Relaxed surfaces of YbCoGe2 (Cmcm)

Miller indices refer to the conventional cell with roughly a = 4.2 Å, b = 16.5 Å, c = 4.1 Å. A slab's termination, or an adsorbate's site, needn't be the most stable one. Unless it was free, the lattice is the bulk crystal's, which may come from another functional.

A (131) slab (10 Co, 20 Ge and 10 Yb atoms), relaxed in r2SCAN:
40
Lattice="5.8197 0 0 1.3458 9.3541 0 0 0 27.0395" pbc="T T F"
Ge 1.343 2.544 7.671
Ge 6.845 8.405 8.186
Co 5.648 4.102 8.339
Yb 2.373 5.566 8.293
Ge 3.788 2.811 8.453
Ge 5.27 6.427 8.528
Yb 3.865 9.244 8.572
Co 5.535 1.312 8.887
Co 1.98 3.099 9.959
Ge 3.747 7.008 10.665
Ge 3.779 1.438 10.775
Ge 0.884 1.303 10.916
Yb 5.172 4.149 10.911
Yb 6.614 7.965 11.184
Ge 2.296 4.968 11.302
Co 3.79 9.056 11.656
Co 5.173 1.599 12.662
Ge 6.621 5.674 13.185
Yb 2.379 2.669 13.31
Ge 2.28 9.313 13.464
Ge 5.176 9.25 13.576
Yb 3.732 6.54 13.729
Ge 5.309 3.536 13.854
Co 6.757 7.611 14.377
Co 2.321 0.154 15.383
Ge 3.814 4.242 15.737
Yb 5.316 1.245 15.855
Yb 0.939 5.061 16.128
Ge 5.227 7.907 16.123
Ge 2.331 7.772 16.265
Ge 2.364 2.201 16.375
Co 4.131 6.11 17.081
Co 6.396 7.898 18.152
Ge 0.841 2.782 18.511
Yb 3.591 9.32 18.468
Ge 2.323 6.398 18.587
Yb 3.738 3.643 18.747
Co 6.282 5.107 18.7
Ge 5.086 0.804 18.853
Ge 4.767 6.666 19.368

A (111) slab (8 Co, 16 Ge and 8 Yb atoms), relaxed in r2SCAN:
32
Lattice="5.8197 0 0 -1.4913 8.4009 0 0 0 26.3045" pbc="T T F"
Yb 2.101 6.375 8.03
Ge 3.16 3.363 8.238
Ge -0.74 7.25 8.2
Co 4.7 5.009 8.434
Ge 0.761 3.843 8.878
Ge 4.982 0.309 9.539
Yb 2.076 1.103 9.841
Co 4.797 2.643 9.781
Co 2.603 4.593 10.305
Yb -0.594 5.845 10.884
Ge 2.367 6.853 10.963
Ge 0.889 3.302 11.491
Ge 3.797 3.227 11.779
Ge 0.756 8.065 12.49
Yb 5.207 0.675 12.692
Co 2.148 1.946 12.941
Co -0.365 3.936 13.364
Yb 2.395 5.208 13.613
Ge -0.465 6.218 13.815
Ge 3.805 2.656 14.525
Ge 0.893 2.58 14.813
Ge 3.744 7.43 15.342
Yb 2.376 0.038 15.421
Co 4.999 1.29 15.999
Co 2.805 3.239 16.524
Yb -0.294 4.78 16.464
Ge 2.62 5.574 16.766
Ge 1.021 2.04 17.426
Co 2.901 0.874 17.871
Ge 4.442 2.52 18.067
Ge 1.031 7.033 18.104
Yb 4.01 7.909 18.275

A (110) slab (6 Co, 12 Ge and 6 Yb atoms), relaxed in r2SCAN with the first 8 atoms held:
24
Lattice="4.0634 0 0 0 8.5322 0 0 0 26.4826" pbc="T T F"
Yb 1.016 7.806 11.66
Ge 3.048 5.545 12.229
Co 1.016 4.43 12.51
Ge 1.016 2.251 13.059
Ge 3.048 0.801 13.424
Co 3.048 7.154 13.972
Ge 1.016 6.039 14.253
Yb 3.048 3.778 14.822
Yb 1.016 6.785 7.935
Ge 3.048 4.488 8.013
Co 1.016 3.56 8.508
Ge 1.016 1.284 8.66
Ge 3.048 8.457 9.46
Co 3.048 6.184 9.865
Ge 1.016 5.03 10.283
Yb 3.048 2.752 10.704
Yb 1.016 0.3 15.779
Ge 3.048 6.554 16.2
Co 1.016 5.4 16.618
Ge 1.016 3.127 17.023
Ge 3.048 1.768 17.823
Co 3.048 8.023 17.975
Yb 3.048 4.799 18.548
Ge 1.016 7.096 18.47

A (001) slab (6 Co, 12 Ge and 6 Yb atoms), relaxed in r2SCAN:
24
Lattice="4.1663 0 0 2.0831 8.274 0 0 0 25.3985" pbc="T T F"
Ge 2.084 4.221 7.486
Co 4.167 5.281 7.629
Ge 4.167 7.592 7.563
Yb 4.166 1.766 7.722
Ge 2.083 0.678 9.642
Co 2.083 2.979 9.569
Ge 4.166 4.168 9.632
Yb 2.083 6.5 9.627
Ge 2.084 4.156 11.621
Yb 4.166 1.806 11.675
Co 4.167 5.265 11.715
Ge 4.166 7.528 11.698
Ge 2.083 0.746 13.701
Co 2.083 3.009 13.684
Yb 2.083 6.468 13.723
Ge 4.166 4.118 13.778
Yb 4.166 1.774 15.771
Ge 2.083 4.106 15.766
Co 4.166 5.295 15.829
Ge 4.166 7.596 15.757
Yb 2.083 6.508 17.676
Ge 2.083 0.682 17.835
Co 2.083 2.993 17.77
Ge 4.166 4.053 17.913
